Relaxed structures from a DFT study of the aqueous cleavage of the Si-O bond of Si(OSiH3)F2-OSiH3 (a cluster model of SiO2) by water (helped by H2SO4); 3 further explicit waters, its parts already together

They can include metastable forms and fragments. Learned potentials proposed many of the starting structures.

The reactants' complex (2 F, 16 H, 10 O, 1 S and 3 Si atoms, singlet), relaxed in B3LYP-D4 in a continuum of water:
32
pbc="F F F"
F 3.518 1.53 1.179
Si 2.317 0.822 0.393
F 1.023 1.387 1.153
O 2.412 -0.744 0.62
Si 2.728 -2.355 0.425
O 2.374 1.336 -1.111
Si 2.145 1.055 -2.733
O -3.425 0.985 -0.131
O -0.184 -0.075 -1.153
S -0.895 -1.353 -1.201
O -0.508 -2.131 0.129
O -2.357 -1.163 -1.162
O -0.469 -2.241 -2.26
O -3.32 0.514 2.361
O -0.8 -0.577 2.253
O -1.383 2.383 -0.793
H 1.996 -3.102 1.468
H 2.323 -2.782 -0.929
H 4.187 -2.551 0.598
H 3.298 1.683 -3.419
H 2.139 -0.397 -3.003
H 0.895 1.701 -3.179
H -3.422 0.84 0.897
H -3.076 0.124 -0.533
H -2.683 1.665 -0.343
H -0.637 -1.553 0.945
H -2.414 0.128 2.439
H -3.315 1.311 2.915
H -0.485 -1.024 3.055
H -0.184 0.165 2.113
H -0.844 1.57 -0.936
H -0.954 2.848 -0.057

The products' complex (2 F, 16 H, 10 O, 1 S and 3 Si atoms, singlet), relaxed in B3LYP-D4 in a continuum of water:
32
pbc="F F F"
F -1.471 0.793 -0.191
Si -1.261 0.31 1.32
F -1.772 1.551 2.186
O -2.168 -0.949 1.647
Si -2.916 -2.4 1.357
O 0.412 3.524 -0.135
Si -0.513 3.638 -1.522
O 2.077 1.522 0.456
O 2.235 -2.532 -0.304
S 0.99 -3.064 0.279
O 0.954 -2.553 1.789
O 0.993 -4.505 0.403
O -0.196 -2.505 -0.373
O -0.022 -0.604 -2.387
O 0.291 0.02 1.627
O 2.308 -0.202 -1.472
H -3.194 -2.537 -0.087
H -2.064 -3.5 1.851
H -4.188 -2.372 2.115
H -1.957 3.649 -1.192
H -0.171 4.878 -2.259
H -0.158 2.447 -2.319
H 2.876 1.809 0.927
H 1.555 2.339 0.233
H 0.376 4.236 0.523
H 0.777 -1.569 1.807
H -0.62 0.116 -2.129
H -0.203 -1.323 -1.736
H 1.023 0.603 1.252
H 1.373 -0.241 -1.923
H 2.365 -1.092 -0.989
H 2.268 0.515 -0.753

An intermediate (2 F, 16 H, 10 O, 1 S and 3 Si atoms, singlet), relaxed in B3LYP-D4 in a continuum of water:
32
pbc="F F F"
F 0.553 3.383 -0.713
Si 0.735 1.792 -0.146
F 1.177 2.36 1.316
O 1.801 1.394 -1.329
Si 2.391 2.098 -2.703
O -0.882 1.454 -0.332
Si -2.115 2.459 -0.853
O -0.368 -3.056 0.029
O -2.145 -1.353 2.789
S -0.68 -1.693 3.312
O -0.27 -2.932 2.629
O 0.169 -0.56 2.925
O -0.839 -1.847 4.739
O 1.05 0.12 0.555
O 1.813 -1.99 -0.897
O -1.956 -1.039 0.138
H 3.242 1.086 -3.368
H 1.283 2.487 -3.608
H 3.206 3.29 -2.371
H -3.338 1.626 -0.805
H -2.265 3.618 0.053
H -1.876 2.908 -2.242
H 0.513 -2.742 -0.364
H -1.025 -2.284 -0.1
H -2.143 -1.197 1.795
H -0.253 -3.092 1.036
H 0.68 -0.19 1.432
H 1.334 -0.642 -0.019
H 2.669 -2.367 -0.632
H 1.861 -1.869 -1.86
H -1.523 -0.171 -0.062
H -2.798 -1.051 -0.345

An intermediate (2 F, 16 H, 10 O, 1 S and 3 Si atoms, singlet), relaxed in B3LYP-D4 in a continuum of water:
32
pbc="F F F"
F -1.491 0.736 -1.088
Si -1.153 0.15 0.403
F -1.422 1.643 1.106
O -2.345 -0.62 1.218
Si -3.468 -0.3 2.393
O -0.887 -1.521 -0.452
Si -1.696 -2.975 -0.091
O 1.814 2.326 1.457
O 3.2 -0.224 -1.579
S 2.501 -1.5 -1.364
O 2.255 -1.642 0.192
O 3.3 -2.649 -1.721
O 1.164 -1.482 -1.987
O 0.181 2.605 -2.354
O 0.437 0.077 0.839
O 2.354 2.184 -1.111
H -4.419 0.733 1.921
H -4.184 -1.569 2.649
H -2.794 0.162 3.629
H -1.051 -3.958 -0.988
H -1.471 -3.335 1.321
H -3.128 -2.838 -0.412
H 1.353 3.129 1.751
H 2.583 2.233 2.045
H -0.115 -1.549 -1.115
H 1.558 -0.969 0.506
H -0.487 1.97 -2.03
H 0.271 2.424 -3.303
H 0.849 0.902 1.196
H 1.468 2.346 -1.625
H 2.65 1.231 -1.283
H 2.171 2.282 -0.123
